Relaxed surfaces of PdO2 (P-3m1)

Miller indices refer to the conventional cell with roughly a = 3.0 Å, c = 4.2 Å. A slab's termination, or an adsorbate's site, needn't be the most stable one. Unless it was free, the lattice is the bulk crystal's, which may come from another functional.

A (0001) slab (8 O and 4 Pd atoms), relaxed in r2SCAN+rVV10:
12
Lattice="3.0501 0 0 -1.525 2.6415 0 0 0 28.6377" pbc="T T F"
O 1.525 0.88 7.131
Pd 0 0 8.103
O 0 1.761 9.07
O 1.525 0.88 11.279
Pd 0 0 12.247
O 0 1.761 13.216
O 1.525 0.88 15.422
Pd 0 0 16.391
O 0 1.761 17.359
O 1.525 0.88 19.567
Pd 0 0 20.535
O 0 1.761 21.507
